Relaxed crystal structures

VO2 (Pnma), relaxed in r2SCAN:
{"group": "Pnma", "cell": {"a": 8.761, "b": 2.839, "c": 10.563}, "sites": [["V", "4c", 0.0421, 0.25, 0.1237], ["V", "4c", 0.0977, 0.25, 0.5976], ["O", "4c", 0.0795, 0.25, 0.9303], ["O", "4c", 0.3039, 0.25, 0.6395], ["O", "4c", 0.3863, 0.25, 0.9829], ["O", "4c", 0.4694, 0.25, 0.2128]]}

V2O5 (C2/c), relaxed in r2SCAN:
{"group": "C2/c", "cell": {"a": 11.847, "b": 4.647, "c": 5.343, "beta": 103.83}, "sites": [["V", "8f", 0.1413, 0.2389, 0.2401], ["O", "4e", 0, 0.1146, 0.25], ["O", "8f", 0.1094, 0.5623, 0.4821], ["O", "8f", 0.2961, 0.432, 0.3674]]}

MnV2O6 (C2/m), relaxed in r2SCAN:
{"group": "C2/m", "cell": {"a": 9.309, "b": 3.491, "c": 6.69, "beta": 112.61}, "sites": [["Mn", "2a", 0, 0, 0], ["V", "4i", 0.3096, 0.5, 0.3488], ["O", "4i", 0.1535, 0.5, 0.1132], ["O", "4i", 0.4658, 0.5, 0.2822], ["O", "4i", 0.1932, 0.5, 0.5652]]}

V2O5 (P21/m), relaxed in r2SCAN:
{"group": "P2_1/m", "cell": {"a": 7.326, "b": 3.535, "c": 6.292, "beta": 90.09}, "sites": [["V", "2e", 0.0977, 0.25, 0.8043], ["V", "2e", 0.272, 0.25, 0.2568], ["O", "2e", 0.9681, 0.25, 0.147], ["O", "2e", 0.2901, 0.25, 0.9625], ["O", "2e", 0.8117, 0.25, 0.7391], ["O", "2e", 0.4783, 0.25, 0.3183], ["O", "2e", 0.1733, 0.25, 0.5615]]}

V2O5 (C2221), relaxed in r2SCAN:
{"group": "C222_1", "cell": {"a": 13.578, "b": 4.662, "c": 4.386}, "sites": [["V", "4a", 0.1842, 0, 0], ["V", "4a", 0.4054, 0, 0], ["O", "4b", 0, 0.3679, 0.25], ["O", "8c", 0.1978, 0.3183, 0.2863], ["O", "8c", 0.3933, 0.3185, 0.2673]]}

V2O5 (P21), relaxed in r2SCAN:
{"group": "P2_1", "cell": {"a": 4.685, "b": 4.523, "c": 7.263, "beta": 108.79}, "sites": [["V", "2a", 0.1123, -0.0043, 0.1786], ["V", "2a", 0.318, 0, 0.6219], ["O", "2a", 0.0358, 0.8592, 0.3984], ["O", "2a", 0.1387, 0.3004, 0.9976], ["O", "2a", 0.2052, 0.823, 0.7794], ["O", "2a", 0.3869, 0.2917, 0.3929], ["O", "2a", 0.4272, 0.8014, 0.2125]]}

V2O5 (P21), relaxed in r2SCAN:
{"group": "P2_1", "cell": {"a": 4.555, "b": 4.955, "c": 8.446, "beta": 103.85}, "sites": [["V", "2a", 0.2146, 0.918, 0.4427], ["V", "2a", 0.5506, 0.97, 0.1272], ["O", "2a", 0.3401, 0.2009, -0.0154], ["O", "2a", 0.4912, 0.3022, 0.4287], ["O", "2a", 0.9498, 0.6687, 0.4379], ["O", "2a", 0.3351, 0.8497, 0.2527], ["O", "2a", 0.8514, 0.1164, 0.2301]]}

FeV2O6 (P42/mnm), relaxed in r2SCAN:
{"group": "P4_2/mnm", "cell": {"a": 4.497, "c": 8.724}, "sites": [["Fe", "2a", 0, 0, 0], ["V", "4e", 0, 0, 0.3389], ["O", "4f", 0.3042, 0.3042, 0], ["O", "8j", 0.2931, 0.2931, 0.3279]]}

V2O5 (Cc), relaxed in r2SCAN:
{"group": "Cc", "cell": {"a": 12.238, "b": 4.728, "c": 5.304, "beta": 105.36}, "sites": [["V", "4a", 0.1413, 0.2408, 0.2401], ["V", "4a", 0.3629, 0.227, 0.6691], ["O", "4a", -0.0088, 0.1181, 0.2375], ["O", "4a", 0.1039, 0.5602, 0.483], ["O", "4a", 0.3844, 0.9315, 0.5174], ["O", "4a", 0.2864, 0.4122, 0.3829], ["O", "4a", 0.1921, 0.0581, 0.6308]]}

V2O5 (C2), relaxed in r2SCAN:
{"group": "C2", "cell": {"a": 13.799, "b": 4.721, "c": 4.439, "beta": 86.97}, "sites": [["V", "4c", 0.1918, 0.0606, 0.7316], ["V", "4c", 0.4117, 0.035, 0.7875], ["O", "2a", 0, 0.36, 0], ["O", "2b", 0, 0.6451, 0.5], ["O", "4c", 0.1931, 0.319, 0.0301], ["O", "4c", 0.2014, 0.677, 0.4636], ["O", "4c", 0.3926, 0.3158, 0.0026], ["O", "4c", 0.3913, 0.6824, 0.4751]]}

FeV2O6 (Pnnm), relaxed in r2SCAN:
{"group": "Pnnm", "cell": {"a": 13.83, "b": 4.627, "c": 2.808}, "sites": [["Fe", "2a", 0, 0, 0], ["V", "4g", 0.3402, 0.0165, 0], ["O", "4g", 0.1053, 0.2963, 0], ["O", "4g", 0.4297, 0.2819, 0], ["O", "4g", 0.7671, 0.3306, 0]]}
